Relaxed surfaces of CuSb2F12 (P-1)

Miller indices refer to the conventional cell with roughly a = 4.8 Å, b = 5.2 Å, c = 8.4 Å, alpha = 76.0°, beta = 89.7°, gamma = 65.5°. A slab's termination, or an adsorbate's site, needn't be the most stable one. Unless it was free, the lattice is the bulk crystal's, which may come from another functional.

A (001) slab (2 Cu, 24 F and 4 Sb atoms, net moment 2 μB), relaxed in r2SCAN+rVV10:
30
Lattice="4.9259 0 0 2.3215 4.7387 0 0 0 29.8125" pbc="T T F"
F 0.972 0.069 7.127
F 1.686 2.659 7.753
F 3.536 0.44 8.516
Sb 2.453 4.11 8.615
F 4.004 3.126 9.125
F 0.87 0.765 9.796
F 1.717 3.358 10.306
Cu 5.13 2.296 10.816
F 3.614 1.24 11.322
F 4.464 3.825 11.838
F 1.335 1.464 12.503
Sb 2.884 0.481 13.013
F 6.732 4.159 13.091
F 3.657 1.938 13.866
F 4.352 4.513 14.494
F 1.191 2.365 15.318
F 4.49 0.201 15.946
F 3.737 2.719 16.721
Sb 5.264 1.659 16.799
F 1.887 0.675 17.31
F 6.006 3.053 17.975
F 4.533 0.899 18.49
Cu 5.339 4.582 18.997
F 3.827 3.521 19.506
F 2.352 1.374 20.017
F 6.465 3.752 20.687
Sb 3.09 2.768 21.197
F 4.612 1.7 21.297
F 3.857 4.219 22.059
F 2.25 2.07 22.685

A (101) slab (3 Cu, 36 F and 6 Sb atoms, net moment 3 μB), relaxed in r2SCAN+rVV10:
45
Lattice="5.2768 0 0 -0.0177 9.7151 0 0 0 25.2225" pbc="T T F"
F 2.039 3.4 7.132
F 1.91 7.971 7.167
F 0.066 1.823 8.13
F 2.71 0.981 8.265
F 0.124 6.425 8.277
F 2.749 5.827 8.381
Sb 1.707 2.467 8.711
Sb 1.711 7.454 8.937
Cu 4.344 4.99 8.961
F 3.289 3.422 9.418
F 0.693 4.056 9.35
F 0.673 8.928 9.38
F 3.346 8.13 9.522
F 1.475 1.893 10.508
F 1.394 6.532 10.529
F 4.118 0.98 10.834
F 4.059 5.625 11.004
F 2.16 9.07 11.91
F 4.829 8.262 12.005
F 2.283 4.095 12.119
F 4.865 3.466 12.15
Sb 3.83 0.036 12.41
Cu 1.207 2.547 12.611
Sb 3.861 5.059 12.812
F 0.131 0.999 13.104
F 2.826 1.628 13.072
F 2.844 6.548 13.217
F 0.236 5.739 13.312
F 3.614 9.184 14.218
F 3.573 4.114 14.388
F 0.939 3.202 14.714
F 1.002 8.277 14.693
F 4.327 6.679 15.701
F 4.402 1.672 15.804
F 1.723 5.882 15.842
F 1.721 1.039 15.872
Cu 3.347 0.104 16.262
Sb 0.685 7.355 16.286
Sb 0.707 2.627 16.512
F 4.924 8.983 16.841
F 2.272 8.384 16.946
F 4.98 4.113 16.958
F 2.347 3.271 17.093
F 0.375 1.694 18.09
F 0.486 6.839 18.056

A (016) slab (8 Cu, 96 F and 16 Sb atoms, net moment 8 μB), relaxed in r2SCAN+rVV10 with the first 66 atoms held:
120
Lattice="4.9259 0 0 -1.0542 27.3884 0 0 0 29.7897" pbc="T T F"
F 3.719 10.088 11.412
F 0.419 16.817 11.429
F 1.011 3.113 11.526
F 1.439 9.95 12.605
Sb -0.435 15.702 12.632
F 1.807 0.849 12.672
F 3.657 2.975 12.72
F 0.977 23.634 12.702
F 2.604 25.887 12.747
F 1.861 5.427 12.79
Cu -0.077 8.793 12.773
F 2.911 12.158 12.755
F 1.115 14.61 12.826
F 1.114 19.086 12.798
F 2.741 21.339 12.843
Sb 0.281 1.884 12.914
F 3.333 7.635 12.94
F 2.965 16.736 12.874
F 3.761 14.473 14.02
Sb 1.887 20.224 14.047
F 4.353 0.769 14.117
F 4.129 5.372 14.087
F 1.053 7.498 14.134
F 1.053 3.022 14.162
F 4.182 9.95 14.205
Cu 2.245 13.315 14.188
F 0.307 16.681 14.17
F 3.436 19.133 14.241
F 3.436 23.609 14.213
Sb 2.602 6.407 14.328
F 0.36 21.259 14.288
F 0.136 25.862 14.258
F 0.728 12.158 14.355
F 1.156 18.995 15.435
F 1.748 5.291 15.532
F 1.524 9.894 15.501
F 3.374 12.02 15.549
Sb -0.718 24.747 15.461
F 1.886 0.743 15.628
F 3.375 7.544 15.577
F 1.578 14.472 15.62
Cu -0.36 17.838 15.602
F 2.628 21.204 15.585
F 3.512 2.996 15.673
Sb -0.002 10.929 15.743
F 0.832 23.656 15.655
F 2.682 25.782 15.703
F 3.05 16.681 15.77
F 3.478 23.518 16.849
Sb 2.658 1.881 16.876
F 4.07 9.814 16.946
F 3.846 14.417 16.916
F 4.207 5.266 17.042
F 0.771 12.067 16.991
F 0.77 16.543 16.964
F 3.9 18.995 17.034
Cu 1.962 22.361 17.017
F 0.024 25.726 16.999
F 4.208 0.79 17.07
F 1.132 2.916 17.117
F 0.908 7.519 17.087
Sb 2.319 15.452 17.158
F 0.446 21.203 17.184
F 1.928 0.652 18.264
F 1.465 14.336 18.361
F 3.091 21.065 18.378
F 3.69 2.81 7.177
F 2.125 0.545 7.291
F 1.232 2.884 8.443
Sb 2.775 1.844 8.453
F 4.087 5.401 8.571
F 0.758 7.645 8.598
F 4.36 0.733 8.754
Sb -0.101 6.562 9.821
F 1.964 0.74 9.875
F 3.375 2.955 9.917
F 1.444 5.448 10.027
F 3.291 7.604 9.991
F 1.406 10.036 9.969
F 3.002 12.283 9.997
F 1.207 23.852 9.978
F 2.794 25.885 10.108
Cu -0.633 27.004 10.072
F 4.064 5.35 11.207
Sb 2.168 11.178 11.218
F 0.599 7.577 11.344
F 0.388 25.919 11.264
F 4.454 0.945 11.419
Cu 2.563 4.195 11.373
F 0.643 12.222 11.439
F 3.726 14.58 11.368
F 3.485 23.669 11.403
Sb 1.927 24.67 11.487
Sb -0.042 6.483 18.302
F 3.411 2.82 18.37
F 3.325 7.485 18.387
F 3.084 16.573 18.422
F 1.242 18.931 18.351
F 1.286 23.576 18.446
Cu -0.679 26.958 18.417
F 1.496 5.234 18.525
Sb -0.284 19.975 18.571
F 2.746 25.803 18.582
Cu 2.518 4.15 19.718
F 4.016 5.269 19.681
F 0.678 7.302 19.812
F 3.809 18.871 19.792
F 0.478 21.117 19.821
F 3.52 23.549 19.798
F 0.44 25.706 19.762
F 4.49 0.81 19.873
F 0.974 3.025 19.915
Sb 1.986 24.591 19.969
F 3.504 3.032 21.035
F 1.127 23.509 21.192
F 2.723 25.752 21.218
F 1.707 0.881 21.346
Sb 0.164 1.921 21.337
F 0.814 3.22 22.499
F 4.174 0.955 22.613

A (100) slab (3 Cu, 36 F and 6 Sb atoms, net moment 3 μB), relaxed in r2SCAN+rVV10:
45
Lattice="5.2768 0 0 2.1494 8.2174 0 0 0 28.802" pbc="T T F"
F 5.013 1.452 7.092
F 3.787 3.299 8.648
F 3.233 0.566 8.788
Sb 4.818 1.781 8.907
F 0.579 0.078 9.137
F 1.174 2.661 9.099
F 1.959 5.565 9.144
Cu 4.32 7.801 10.032
F 4.523 1.68 10.748
F 5.295 4.62 10.823
F 5.937 7.159 10.825
Sb 1.673 5.45 10.977
F 3.262 6.62 11.147
F 2.68 3.934 11.296
F 1.91 1.104 11.554
F 6.749 5.789 12.84
F 5.975 2.942 13.105
F 0.132 0.257 13.245
Sb 1.71 1.426 13.418
F 4.118 5.127 13.549
F 3.36 2.266 13.557
F 4.864 7.929 13.566
Cu 6.484 7.33 14.401
F 2.181 4.178 15.245
F 2.827 6.732 15.236
F 1.423 1.316 15.253
Sb 3.832 5.018 15.384
F 5.41 6.186 15.557
F 4.843 3.502 15.697
F 4.069 0.654 15.962
F 3.632 5.339 17.247
F 2.861 2.509 17.506
F 4.429 8.041 17.655
Sb 3.869 0.993 17.825
F 5.523 1.824 17.979
F 7.03 7.502 17.977
F 6.295 4.763 18.054
Cu 3.371 6.86 18.77
F 3.582 0.878 19.658
F 4.367 3.783 19.703
F 4.962 6.365 19.665
Sb 6 4.662 19.895
F 2.308 5.878 20.014
F 1.754 3.144 20.154
F 5.805 4.991 21.71
